Relaxed structures from a DFT study of these cases:
- dichlorobis(cyclopentadienyl)hafnium adsorbed on a full inhibitor layer of bis(dimethylamino)dimethylsilane (bound by SiMe2(NMe2)2 → SiC4H12N* + C2H6N*; 1.3 per nm²) on bare W(110)
- the reaction HfCp2Cl2 → Hf(C5H5)2Cl* + Cl* (HfCp2Cl2 = dichlorobis(cyclopentadienyl)hafnium) at a full inhibitor layer of bis(dimethylamino)dimethylsilane (bound by SiMe2(NMe2)2 → SiC4H12N* + C2H6N*; 1.3 per nm²) on bare W(110)
- the reaction HfCp2Cl2 → C10H9Cl2Hf* + H* (by C-H scission; HfCp2Cl2 = dichlorobis(cyclopentadienyl)hafnium) at a full inhibitor layer of bis(dimethylamino)dimethylsilane (bound by SiMe2(NMe2)2 → SiC4H12N* + C2H6N*; 1.3 per nm²) on bare W(110)
- the reaction [C2H6N]* + HfCp2Cl2 → Cl* + [C2H6N]Hf(C5H5)2Cl (HfCp2Cl2 = dichlorobis(cyclopentadienyl)hafnium) at a full inhibitor layer of bis(dimethylamino)dimethylsilane (bound by SiMe2(NMe2)2 → SiC4H12N* + C2H6N*; 1.3 per nm²) on bare W(110)
- dichlorobis(cyclopentadienyl)hafnium adsorbed on a full inhibitor layer of bis(dimethylamino)dimethylsilane (bound by SiMe2(NMe2)2 → SiC4H12N* + C2H6N*; 1.3 per nm²), less one molecule per cell, on bare W(110)

They can include metastable forms and reference structures, such as a clean host or a free molecule. Learned potentials proposed many of the starting structures, and made any amorphous part.

A slab (C22Cl2H46HfN4Si2W84), relaxed in r2SCAN+rVV10 with the first 42 atoms held:
161
Lattice="12.9382 0 0 -5.9863 11.47 0 0 0 30" pbc="T T F"
W 3.862 0.273 6
W 11.586 0.819 6
W 6.373 1.365 6
W 1.159 1.912 6
W 8.883 2.458 6
W 3.669 3.004 6
W -1.545 3.55 6
W 6.179 4.096 6
W 0.965 4.643 6
W 8.69 5.189 6
W 3.476 5.735 6
W -1.738 6.281 6
W 5.986 6.827 6
W 0.772 7.374 6
W 8.497 7.92 6
W 3.283 8.466 6
W -1.931 9.012 6
W 5.793 9.558 6
W 0.579 10.104 6
W -4.635 10.651 6
W 3.09 11.197 6
W 0 0 8.235
W 7.724 0.546 8.235
W 2.51 1.092 8.235
W 10.235 1.639 8.235
W 5.021 2.185 8.235
W -0.193 2.731 8.235
W 7.531 3.277 8.235
W 2.317 3.823 8.235
W 10.042 4.37 8.235
W 4.828 4.916 8.235
W -0.386 5.462 8.235
W 7.338 6.008 8.235
W 2.124 6.554 8.235
W -3.09 7.101 8.235
W 4.635 7.647 8.235
W -0.579 8.193 8.235
W 7.145 8.739 8.235
W 1.931 9.285 8.235
W -3.283 9.832 8.235
W 4.441 10.378 8.235
W -0.772 10.924 8.235
W 3.879 0.259 10.449
W -4.637 10.663 10.445
W 11.585 0.816 10.459
W 6.366 1.347 10.477
W 1.159 1.946 10.455
W 8.887 2.461 10.474
W 3.672 2.993 10.483
W -1.545 3.565 10.467
W 6.176 4.088 10.474
W 0.965 4.655 10.482
W 8.706 5.207 10.492
W 3.463 5.712 10.476
W -1.738 6.285 10.503
W 5.98 6.809 10.467
W 0.783 7.376 10.471
W 8.482 7.918 10.459
W 3.295 8.481 10.478
W -1.934 8.995 10.482
W 5.792 9.558 10.453
W 0.586 10.099 10.497
W 3.084 11.19 10.488
W 0.042 0.015 12.564
W 2.521 1.078 12.628
W 10.261 1.666 12.579
W -0.181 2.74 12.588
W 7.52 3.247 12.557
W -0.401 5.52 12.628
W 2.108 6.577 12.608
W 4.626 7.672 12.579
W 7.147 8.756 12.598
W -3.316 9.808 12.58
W 7.735 0.521 12.729
W 5.013 2.14 12.669
W 10.027 4.36 12.707
W 4.829 4.864 12.685
W 7.259 6.02 12.692
W -0.612 8.228 12.687
W 2.021 9.303 12.718
W -0.731 10.907 12.682
W 2.348 3.841 12.778
W -3.13 7.019 12.809
W 4.505 10.414 12.764
H 8.081 7.367 13.76
N 5.916 5.514 14.447
N -1.036 9.575 14.408
H -3.137 10.246 14.517
H 7.562 1.382 14.739
C -2.576 5.941 14.68
H 4.565 7.179 14.675
H 10.415 1.588 14.901
H 0.281 2.664 14.897
Si 2.867 10.523 14.946
Si 2.923 1.84 14.983
N 2.201 3.546 15.021
H 6.94 3.737 14.966
H 8.951 4.209 15.044
C -2.358 9.597 15.029
N 4.682 10.93 14.981
H 5.472 2.242 15.123
H 12.057 1.009 15.236
H 0.323 4.427 15.175
C 5.395 6.655 15.203
H 0.86 9.131 15.164
C 9.853 4.734 15.329
H -2.75 8.61 15.252
C 11 0.81 15.423
C 0.8 3.486 15.423
C 6.532 4.639 15.439
H -0.824 7.148 15.387
H 6.584 10.099 15.355
C 7.994 0.677 15.492
C -1.435 6.27 15.504
H 6.184 7.354 15.465
C -0.101 9.477 15.53
H 3.905 4.608 15.579
H 5.227 9.005 15.639
H 2.401 5.532 15.695
C 5.562 10.026 15.743
C 4.645 1.909 15.765
C 2.86 4.55 15.861
H 7.34 5.173 15.944
H 4.874 0.876 16.043
H -2.31 10.152 15.976
H 0.007 10.438 16.041
H 7.152 0.417 16.132
H 8.679 1.303 16.069
H 4.908 6.32 16.133
H 0.945 0.784 16.206
H 5.815 4.315 16.204
C -2.19 4.288 16.344
H -0.46 8.764 16.279
C 1.994 0.986 16.418
H 3.021 8.436 16.387
H 10.799 0.923 16.5
H 0.695 3.282 16.497
C -1.203 5.278 16.492
Cl 8.237 7.923 16.629
C 2.776 9.487 16.557
H 2.459 0.031 16.664
H 4.671 2.515 16.677
H 5.571 10.292 16.808
H 10.676 3.361 16.89
H 2.773 4.288 16.926
H 1.796 9.529 17.026
H -0.393 5.284 17.206
H 2.054 1.609 17.319
H 3.492 9.89 17.278
Hf -3.214 6.222 17.421
H 8.091 3.546 17.69
H 6.69 5.788 18.151
C 8.373 4.349 18.355
Cl -1.661 7.754 18.44
C 7.628 5.519 18.611
C 9.562 4.414 19.134
H 10.338 3.666 19.18
C 8.354 6.316 19.526
C 9.538 5.622 19.861
H 8.072 7.297 19.874
H -2.624 5.979 20.517

A slab (C22Cl2H46HfN4Si2W84), relaxed in r2SCAN+rVV10 with the first 42 atoms held:
161
Lattice="12.9382 0 0 -5.9863 11.47 0 0 0 30" pbc="T T F"
W 3.862 0.273 6
W 11.586 0.819 6
W 6.373 1.365 6
W 1.159 1.912 6
W 8.883 2.458 6
W 3.669 3.004 6
W -1.545 3.55 6
W 6.179 4.096 6
W 0.965 4.643 6
W 8.69 5.189 6
W 3.476 5.735 6
W -1.738 6.281 6
W 5.986 6.827 6
W 0.772 7.374 6
W 8.497 7.92 6
W 3.283 8.466 6
W -1.931 9.012 6
W 5.793 9.558 6
W 0.579 10.104 6
W -4.635 10.651 6
W 3.09 11.197 6
W 0 0 8.235
W 7.724 0.546 8.235
W 2.51 1.092 8.235
W 10.235 1.639 8.235
W 5.021 2.185 8.235
W -0.193 2.731 8.235
W 7.531 3.277 8.235
W 2.317 3.823 8.235
W 10.042 4.37 8.235
W 4.828 4.916 8.235
W -0.386 5.462 8.235
W 7.338 6.008 8.235
W 2.124 6.554 8.235
W -3.09 7.101 8.235
W 4.635 7.647 8.235
W -0.579 8.193 8.235
W 7.145 8.739 8.235
W 1.931 9.285 8.235
W -3.283 9.832 8.235
W 4.441 10.378 8.235
W -0.772 10.924 8.235
W 3.879 0.258 10.449
W -4.637 10.663 10.445
W 11.585 0.815 10.459
W 6.366 1.347 10.478
W 1.159 1.946 10.455
W 8.887 2.461 10.473
W 3.673 2.993 10.484
W -1.545 3.565 10.467
W 6.176 4.088 10.474
W 0.965 4.655 10.481
W 8.706 5.206 10.492
W 3.463 5.712 10.476
W -1.738 6.284 10.502
W 5.98 6.809 10.466
W 0.782 7.376 10.471
W 8.482 7.918 10.459
W 3.295 8.481 10.478
W -1.934 8.995 10.482
W 5.793 9.558 10.453
W 0.586 10.098 10.498
W 3.084 11.19 10.489
W 0.044 0.015 12.562
W 2.522 1.077 12.629
W 10.262 1.666 12.578
W -0.178 2.741 12.586
W 7.522 3.248 12.558
W -0.4 5.519 12.629
W 2.108 6.575 12.608
W 4.627 7.671 12.578
W 7.147 8.757 12.598
W -3.316 9.808 12.581
W 7.737 0.522 12.729
W 5.017 2.139 12.667
W 10.027 4.359 12.706
W 4.83 4.864 12.684
W 7.259 6.02 12.692
W -0.611 8.226 12.685
W 2.022 9.302 12.717
W -0.73 10.905 12.681
W 2.35 3.84 12.779
W -3.13 7.019 12.809
W 4.506 10.413 12.763
H 8.081 7.366 13.76
N 5.922 5.512 14.448
N -1.032 9.573 14.406
H -3.134 10.241 14.518
C -2.576 5.942 14.681
H 4.578 7.182 14.68
H 7.548 1.367 14.756
H 10.42 1.589 14.891
H 0.283 2.679 14.912
Si 2.875 10.522 14.949
Si 2.925 1.835 14.986
N 2.21 3.545 15.023
H 6.943 3.731 14.959
H 8.954 4.207 15.041
C -2.352 9.596 15.031
N 4.688 10.931 14.979
H 5.47 2.243 15.134
H 12.065 1.01 15.21
H 0.341 4.441 15.185
C 5.401 6.65 15.209
H 0.866 9.129 15.154
C 9.855 4.733 15.327
H -2.742 8.61 15.259
C 11.01 0.813 15.41
C 0.812 3.496 15.433
C 6.539 4.634 15.436
H -0.827 7.152 15.39
H 6.596 10.118 15.359
C 8.005 0.675 15.505
C -1.437 6.272 15.505
H 6.191 7.345 15.48
C -0.092 9.478 15.524
H 3.925 4.593 15.574
H 5.249 9.008 15.631
H 2.43 5.532 15.69
C 5.573 10.032 15.742
C 4.644 1.902 15.773
C 2.88 4.546 15.858
H 7.349 5.165 15.94
H 4.877 0.869 16.045
H -2.301 10.156 15.974
H 0.02 10.442 16.03
H 8.698 1.311 16.059
H 4.909 6.311 16.134
H 7.18 0.416 16.168
H 0.935 0.809 16.218
H 5.823 4.309 16.202
C -2.185 4.286 16.339
H -0.447 8.768 16.278
C 1.991 0.984 16.42
H 3.035 8.423 16.366
H 10.822 0.933 16.489
H 0.713 3.295 16.509
C -1.202 5.278 16.49
C 2.787 9.471 16.548
H 2.435 0.015 16.648
Cl 8.238 7.931 16.636
H 4.666 2.504 16.688
H 5.574 10.294 16.807
H 10.683 3.357 16.882
H 2.793 4.289 16.924
H 1.806 9.503 17.017
H -0.392 5.285 17.205
H 2.074 1.593 17.328
H 3.501 9.868 17.275
Hf -3.215 6.22 17.416
H 8.093 3.54 17.681
H 6.688 5.78 18.14
C 8.373 4.344 18.346
Cl -1.662 7.751 18.439
C 7.625 5.512 18.601
C 9.56 4.411 19.127
H 10.337 3.664 19.174
C 8.349 6.31 19.518
C 9.533 5.618 19.854
H 8.064 7.29 19.866
H -2.631 5.977 20.512

A slab (C22Cl2H46HfN4Si2W84), relaxed in r2SCAN+rVV10 with the first 42 atoms held:
161
Lattice="12.9382 0 0 -5.9863 11.47 0 0 0 30" pbc="T T F"
W 3.862 0.273 6
W 11.586 0.819 6
W 6.373 1.365 6
W 1.159 1.912 6
W 8.883 2.458 6
W 3.669 3.004 6
W -1.545 3.55 6
W 6.179 4.096 6
W 0.965 4.643 6
W 8.69 5.189 6
W 3.476 5.735 6
W -1.738 6.281 6
W 5.986 6.827 6
W 0.772 7.374 6
W 8.497 7.92 6
W 3.283 8.466 6
W -1.931 9.012 6
W 5.793 9.558 6
W 0.579 10.104 6
W -4.635 10.651 6
W 3.09 11.197 6
W 0 0 8.235
W 7.724 0.546 8.235
W 2.51 1.092 8.235
W 10.235 1.639 8.235
W 5.021 2.185 8.235
W -0.193 2.731 8.235
W 7.531 3.277 8.235
W 2.317 3.823 8.235
W 10.042 4.37 8.235
W 4.828 4.916 8.235
W -0.386 5.462 8.235
W 7.338 6.008 8.235
W 2.124 6.554 8.235
W -3.09 7.101 8.235
W 4.635 7.647 8.235
W -0.579 8.193 8.235
W 7.145 8.739 8.235
W 1.931 9.285 8.235
W -3.283 9.832 8.235
W 4.441 10.378 8.235
W -0.772 10.924 8.235
W 6.177 4.111 10.448
W 6 6.82 10.44
W 3.866 0.273 10.455
W 11.584 0.801 10.488
W 6.381 1.378 10.478
W 1.168 1.924 10.488
W 8.886 2.456 10.482
W 3.663 2.999 10.472
W -1.552 3.545 10.453
W 0.963 4.64 10.473
W 8.694 5.197 10.476
W 3.471 5.727 10.478
W -1.731 6.289 10.481
W 0.783 7.379 10.462
W 8.489 7.916 10.463
W 3.282 8.486 10.481
W -1.932 8.997 10.478
W 5.784 9.552 10.482
W 0.576 10.101 10.484
W -4.635 10.658 10.464
W 3.088 11.202 10.496
W 0.001 0.005 12.618
W 5.027 2.189 12.591
W 7.537 3.34 12.641
W 10.101 4.411 12.615
W 4.847 4.922 12.599
W -0.358 5.447 12.593
W 7.36 6.027 12.624
W 2.116 6.58 12.619
W 7.151 8.731 12.608
W -3.297 9.841 12.565
W -0.769 10.952 12.609
W 7.688 0.512 12.66
W 2.543 1.088 12.697
W 10.254 1.665 12.658
W -0.21 2.726 12.67
W -3.073 7.081 12.729
W 4.619 7.631 12.654
W -0.62 8.219 12.72
W 1.915 9.298 12.666
W 2.329 3.854 12.765
W 4.49 10.352 12.81
Cl 8.425 1.979 14.547
N -1.899 7.741 14.472
H -2.824 9.677 14.72
H 3.118 0.446 14.797
Si 1.346 2.426 14.803
H -1.142 5.809 14.915
Si 3.914 8.56 14.941
N 2.432 3.922 15.019
H 6.649 9.229 15.096
N 4.762 10.211 15.077
H 4.264 2.896 15.216
H 1.487 9.49 15.196
H 6.711 11.009 15.218
H 4.384 4.662 15.313
H 2.292 5.991 15.335
C -2.409 8.839 15.308
H 0.744 5.127 15.376
C -1.436 6.729 15.435
C 2.403 0.978 15.46
C 6.156 10.11 15.524
C 3.77 3.791 15.592
C 1.79 5.071 15.661
C 2.205 8.854 15.736
H 3.068 11.299 15.659
H 10.579 0.711 15.784
H 1.742 0.215 15.874
H 1.715 7.893 15.895
H -1.608 9.287 15.913
C 4.114 11.207 15.928
H -0.733 3.302 15.96
H 9.159 4.391 15.987
H 6.831 4.488 16.014
H -0.589 7.11 16.02
H -3.208 8.479 15.968
H -2.244 6.451 16.122
H 5.746 7.215 16.055
C 0.056 2.585 16.188
H 3.036 1.37 16.263
H -0.408 1.61 16.342
H 5.981 2.037 16.255
C 4.741 7.542 16.321
H 4.143 6.652 16.523
H 6.209 10.026 16.619
H 3.717 3.751 16.687
H 2.363 9.31 16.721
H 1.867 5.001 16.756
H 1.396 11.348 16.905
H 4.2 10.92 16.984
H 0.556 2.873 17.12
C 9.229 4.25 17.078
C 6.907 4.534 17.114
C 5.912 1.515 17.197
H 4.782 8.129 17.247
H 10.089 3.613 17.273
H 7.077 5.585 17.389
H 5.948 4.254 17.547
H 9.435 5.243 17.51
C 6.682 0.382 17.55
N 7.999 3.706 17.61
H 10.41 1.665 17.913
C 5.115 1.857 18.307
H 4.451 2.702 18.398
C 9.929 1.662 18.878
C 0.328 11.464 18.863
Hf 7.51 2.276 18.999
H 3.173 11.053 19.036
C 5.369 0.916 19.341
H 0.733 10.63 19.414
C 9.272 0.563 19.471
H 10.243 3.746 19.619
C 9.855 2.754 19.784
H 4.926 0.931 20.325
Cl 6.407 3.799 20.536
C 8.769 0.978 20.727
C 9.152 2.325 20.925
H 8.198 0.374 21.416
H 8.892 2.935 21.773

A slab (C10ClH30N3Si2W84), relaxed in r2SCAN+rVV10 with the first 42 atoms held:
130
Lattice="12.9382 0 0 -5.9863 11.47 0 0 0 30" pbc="T T F"
W 3.862 0.273 6
W 11.586 0.819 6
W 6.373 1.365 6
W 1.159 1.912 6
W 8.883 2.458 6
W 3.669 3.004 6
W -1.545 3.55 6
W 6.179 4.096 6
W 0.965 4.643 6
W 8.69 5.189 6
W 3.476 5.735 6
W -1.738 6.281 6
W 5.986 6.827 6
W 0.772 7.374 6
W 8.497 7.92 6
W 3.283 8.466 6
W -1.931 9.012 6
W 5.793 9.558 6
W 0.579 10.104 6
W -4.635 10.651 6
W 3.09 11.197 6
W 0 0 8.235
W 7.724 0.546 8.235
W 2.51 1.092 8.235
W 10.235 1.639 8.235
W 5.021 2.185 8.235
W -0.193 2.731 8.235
W 7.531 3.277 8.235
W 2.317 3.823 8.235
W 10.042 4.37 8.235
W 4.828 4.916 8.235
W -0.386 5.462 8.235
W 7.338 6.008 8.235
W 2.124 6.554 8.235
W -3.09 7.101 8.235
W 4.635 7.647 8.235
W -0.579 8.193 8.235
W 7.145 8.739 8.235
W 1.931 9.285 8.235
W -3.283 9.832 8.235
W 4.441 10.378 8.235
W -0.772 10.924 8.235
W 6.176 4.111 10.447
W 6 6.822 10.44
W 3.866 0.273 10.455
W 11.584 0.801 10.486
W 6.381 1.378 10.478
W 1.169 1.924 10.489
W 8.886 2.457 10.481
W 3.663 3 10.474
W -1.551 3.545 10.453
W 0.965 4.639 10.475
W 8.696 5.198 10.475
W 3.47 5.728 10.481
W -1.729 6.288 10.479
W 0.783 7.379 10.465
W 8.488 7.917 10.462
W 3.282 8.487 10.483
W -1.932 8.996 10.478
W 5.782 9.551 10.484
W 0.575 10.1 10.486
W -4.636 10.656 10.463
W 3.087 11.201 10.502
W 12.934 0.001 12.618
W 5.025 2.189 12.594
W 7.537 3.345 12.635
W 10.107 4.41 12.611
W 4.85 4.921 12.599
W -0.352 5.445 12.596
W 7.36 6.03 12.622
W 2.121 6.569 12.617
W 7.149 8.733 12.612
W -3.3 9.839 12.565
W -0.773 10.951 12.608
W 7.685 0.517 12.661
W 2.542 1.084 12.689
W 10.256 1.665 12.659
W -0.202 2.723 12.671
W -3.074 7.078 12.726
W 4.622 7.633 12.657
W -0.625 8.214 12.718
W 1.91 9.3 12.679
W 2.341 3.847 12.781
W 4.481 10.364 12.813
Cl 8.437 2.005 14.538
N -1.898 7.712 14.475
H -2.806 9.647 14.736
H 3.09 0.418 14.817
Si 1.333 2.409 14.809
H -1.104 5.786 14.896
Si 3.877 8.558 14.924
N 2.47 3.865 15.044
H 1.377 9.391 14.989
H 6.594 9.278 15.121
N 4.69 10.225 15.092
H 4.279 2.777 15.228
C -2.41 8.799 15.322
H 6.619 11.054 15.266
H 4.437 4.531 15.412
H 0.825 5.131 15.396
H 2.405 5.929 15.402
C -1.456 6.679 15.427
C 2.354 0.933 15.468
C 3.797 3.666 15.638
C 2.114 8.834 15.601
C 6.08 10.141 15.557
C 1.862 5.025 15.701
H 2.968 11.283 15.68
H 1.675 0.164 15.838
H 1.66 7.864 15.808
H 10.474 0.701 15.865
H -1.613 9.227 15.945
H -0.689 3.367 16.007
H -3.222 8.437 15.965
C 4.011 11.192 15.962
H -2.29 6.35 16.061
H -0.651 7.063 16.068
C 0.052 2.591 16.199
H 5.692 7.311 16.162
H 2.952 1.312 16.303
H -0.479 1.646 16.315
C 4.655 7.583 16.362
H 4.099 6.66 16.529
H 2.179 9.387 16.545
H 3.723 3.568 16.73
H 6.12 10.046 16.652
H 1.912 4.928 16.795
H 4.077 10.872 17.011
H 0.571 2.808 17.141
H 4.605 8.173 17.285

A molecule (C12ClH16HfN), relaxed in r2SCAN+rVV10:
31
C12ClH16HfN
C 1.898 1.718 -1
N 1.555 0.377 -0.549
C 2.629 -0.513 -0.933
H 1.998 1.769 -2.096
H 1.163 2.455 -0.684
H 2.858 2.027 -0.566
H 2.797 -0.482 -2.02
H 2.428 -1.545 -0.662
H 3.576 -0.216 -0.458
Hf -0.24 0.19 0.429
C -2.402 1.533 0.113
C -1.443 2.077 -0.781
C -1.143 1.101 -1.748
C -1.888 -0.063 -1.439
C -2.693 0.226 -0.305
H -2.81 2.034 0.977
H -1.018 3.066 -0.713
H -0.439 1.2 -2.558
H -1.878 -0.987 -1.997
H -3.379 -0.454 0.176
C 0.123 -1.206 2.506
C -1.19 -1.463 2.044
C -1.091 -2.139 0.806
C 0.276 -2.258 0.481
C 1.028 -1.685 1.542
H 0.382 -0.676 3.407
H -2.104 -1.194 2.553
H -1.914 -2.488 0.204
H 0.669 -2.723 -0.409
H 2.101 -1.601 1.593
Cl 0.152 1.919 2.087

A slab (C16Cl2H28HfN2SiW84), relaxed in r2SCAN+rVV10 with the first 42 atoms held:
134
Lattice="12.9382 0 0 -5.9863 11.47 0 0 0 27.5" pbc="T T F"
W 3.862 0.273 6
W 11.586 0.819 6
W 6.373 1.365 6
W 1.159 1.912 6
W 8.883 2.458 6
W 3.669 3.004 6
W -1.545 3.55 6
W 6.179 4.096 6
W 0.965 4.643 6
W 8.69 5.189 6
W 3.476 5.735 6
W -1.738 6.281 6
W 5.986 6.827 6
W 0.772 7.374 6
W 8.497 7.92 6
W 3.283 8.466 6
W -1.931 9.012 6
W 5.793 9.558 6
W 0.579 10.104 6
W -4.635 10.651 6
W 3.09 11.197 6
W 0 0 8.235
W 7.724 0.546 8.235
W 2.51 1.092 8.235
W 10.235 1.639 8.235
W 5.021 2.185 8.235
W -0.193 2.731 8.235
W 7.531 3.277 8.235
W 2.317 3.823 8.235
W 10.042 4.37 8.235
W 4.828 4.916 8.235
W -0.386 5.462 8.235
W 7.338 6.008 8.235
W 2.124 6.554 8.235
W -3.09 7.101 8.235
W 4.635 7.647 8.235
W -0.579 8.193 8.235
W 7.145 8.739 8.235
W 1.931 9.285 8.235
W -3.283 9.832 8.235
W 4.441 10.378 8.235
W -0.772 10.924 8.235
W -1.737 6.291 10.441
W 3.857 0.271 10.47
W 11.572 0.799 10.47
W 6.38 1.376 10.486
W 1.163 1.927 10.477
W 8.879 2.44 10.474
W 3.67 3.001 10.461
W -1.532 3.565 10.473
W 6.188 4.109 10.481
W 0.976 4.653 10.483
W 8.687 5.182 10.479
W 3.466 5.723 10.482
W 5.991 6.841 10.459
W 0.773 7.375 10.473
W 8.489 7.913 10.481
W 3.291 8.47 10.479
W -1.924 9.013 10.47
W 5.789 9.558 10.472
W 0.58 10.124 10.467
W -4.637 10.646 10.468
W 3.082 11.19 10.494
W 2.534 1.061 12.608
W 10.24 1.655 12.592
W 5.006 2.194 12.614
W -0.18 2.667 12.625
W 10.064 4.378 12.583
W 4.828 4.916 12.56
W -3.072 7.099 12.608
W 4.665 7.651 12.598
W -0.588 8.226 12.6
W 7.154 8.719 12.639
W -3.294 9.81 12.642
W -0.777 10.932 12.618
W -5.954 11.46 12.607
W 7.491 3.306 12.704
W -0.411 5.491 12.736
W 7.381 6.011 12.726
W 2.122 6.574 12.728
W 1.924 9.296 12.651
W 7.716 0.59 12.755
W 2.322 3.807 12.773
W 4.468 10.393 12.797
N 7.483 4.646 14.467
C 0.568 3.777 14.562
H 2.803 3.242 14.655
C 0.885 6.107 14.746
H 7.559 1.467 14.753
H 9.616 4.682 14.776
C -0.158 5.06 14.802
C 2.217 5.452 14.774
H 0.041 2.859 14.899
H 5.38 4.617 14.858
Si 2.526 10.417 14.867
C 2.009 3.978 15.039
N 4.367 10.522 15.069
H 10.492 1.164 15.233
H 3.061 5.947 15.243
C 8.667 4.682 15.34
H 0.721 7.044 15.259
C 6.341 4.623 15.395
H 4.552 8.428 15.366
C 7.779 0.616 15.451
H 1.618 1.014 15.492
H 11.985 0.28 15.575
H -0.924 5.118 15.565
H 6.039 9.354 15.609
C 10.896 0.26 15.702
C 4.956 9.36 15.768
H 6.825 0.385 15.929
H 8.686 5.598 15.945
H 6.352 3.719 16.021
H 8.681 3.808 16.005
H 6.355 5.504 16.047
H 4.174 1.473 16.066
H 8.457 1.064 16.183
H 2.338 8.294 16.241
H 0.854 9.258 16.262
C 1.946 9.309 16.292
C 2.004 1.254 16.479
H 10.657 0.276 16.776
C 3.366 1.489 16.788
H 4.741 9.407 16.843
Hf 2.171 3.631 17.227
H 2.24 9.746 17.253
C 1.257 1.381 17.673
H 0.185 1.284 17.769
Cl 3.967 5.005 17.87
Cl 0.244 4.592 18.149
C 3.463 1.756 18.173
C 2.158 1.703 18.722
H 4.367 1.992 18.714
H 1.891 1.881 19.754

A slab (C16Cl2H28HfN2SiW84), relaxed in r2SCAN+rVV10 with the first 42 atoms held:
134
Lattice="12.9382 0 0 -5.9863 11.47 0 0 0 27.5" pbc="T T F"
W 3.862 0.273 6
W 11.586 0.819 6
W 6.373 1.365 6
W 1.159 1.912 6
W 8.883 2.458 6
W 3.669 3.004 6
W -1.545 3.55 6
W 6.179 4.096 6
W 0.965 4.643 6
W 8.69 5.189 6
W 3.476 5.735 6
W -1.738 6.281 6
W 5.986 6.827 6
W 0.772 7.374 6
W 8.497 7.92 6
W 3.283 8.466 6
W -1.931 9.012 6
W 5.793 9.558 6
W 0.579 10.104 6
W -4.635 10.651 6
W 3.09 11.197 6
W 0 0 8.235
W 7.724 0.546 8.235
W 2.51 1.092 8.235
W 10.235 1.639 8.235
W 5.021 2.185 8.235
W -0.193 2.731 8.235
W 7.531 3.277 8.235
W 2.317 3.823 8.235
W 10.042 4.37 8.235
W 4.828 4.916 8.235
W -0.386 5.462 8.235
W 7.338 6.008 8.235
W 2.124 6.554 8.235
W -3.09 7.101 8.235
W 4.635 7.647 8.235
W -0.579 8.193 8.235
W 7.145 8.739 8.235
W 1.931 9.285 8.235
W -3.283 9.832 8.235
W 4.441 10.378 8.235
W -0.772 10.924 8.235
W 3.858 0.27 10.473
W 11.578 0.808 10.479
W 6.382 1.376 10.482
W 1.154 1.911 10.466
W 8.884 2.445 10.475
W 3.671 3.001 10.463
W -1.536 3.558 10.472
W 6.187 4.108 10.478
W 0.967 4.642 10.487
W 8.686 5.182 10.478
W 3.469 5.729 10.477
W -1.737 6.281 10.46
W 5.985 6.834 10.47
W 0.78 7.375 10.47
W 8.488 7.908 10.479
W 3.291 8.472 10.479
W -1.929 9.011 10.469
W 5.788 9.555 10.469
W 0.577 10.122 10.466
W -4.639 10.643 10.465
W 3.083 11.195 10.489
W 2.531 1.051 12.61
W 10.254 1.658 12.598
W 5.012 2.184 12.612
W 2.337 3.808 12.646
W 10.078 4.383 12.603
W 4.789 4.905 12.599
W -0.4 5.471 12.647
W -3.093 7.102 12.62
W 4.634 7.642 12.611
W -0.602 8.236 12.603
W 7.148 8.71 12.633
W 1.908 9.303 12.648
W -3.3 9.814 12.64
W -0.778 10.931 12.626
W -5.961 11.443 12.6
W 7.72 0.592 12.742
W -0.169 2.693 12.665
W 7.497 3.312 12.696
W 7.372 6.005 12.724
W 2.107 6.589 12.676
W 4.46 10.388 12.781
N 7.436 4.648 14.464
H 7.574 1.497 14.738
H 5.327 4.542 14.807
H 9.544 4.782 14.802
Cl 1.243 2.89 14.933
Si 2.516 10.447 14.851
Cl 0.685 6.264 14.962
N 4.357 10.498 15.063
H 10.535 1.13 15.244
H 4.477 8.4 15.339
C 7.803 0.657 15.443
C 6.277 4.598 15.362
C 8.596 4.695 15.359
H 12.008 0.213 15.577
H -1.672 3.435 15.577
H 5.994 9.277 15.588
C 10.918 0.214 15.706
C 4.913 9.315 15.749
H 3.573 5.97 15.766
H 6.857 0.445 15.946
H 6.305 3.7 15.996
H 8.644 3.795 15.987
H 6.243 5.488 16.003
H 8.558 5.582 16.008
H 3.797 3.342 16.147
H 2.251 8.308 16.138
H 8.506 1.106 16.15
H 0.814 9.32 16.236
C 1.906 9.333 16.257
H -1.828 5.97 16.404
C -1.375 3.8 16.552
C 3.283 5.439 16.665
H 10.678 0.227 16.78
Hf 0.963 4.561 16.773
H 4.701 9.358 16.826
C 3.402 4.048 16.863
C -1.45 5.141 16.986
H 2.238 9.722 17.228
H -0.566 1.973 17.557
C -0.762 3.035 17.584
C 2.65 5.997 17.81
H 2.429 7.042 17.969
C 2.839 3.727 18.122
C -0.877 5.222 18.277
H 2.781 2.74 18.558
C -0.471 3.915 18.655
C 2.396 4.938 18.718
H -0.781 6.117 18.874
H -0.017 3.636 19.593
H 1.947 5.04 19.692
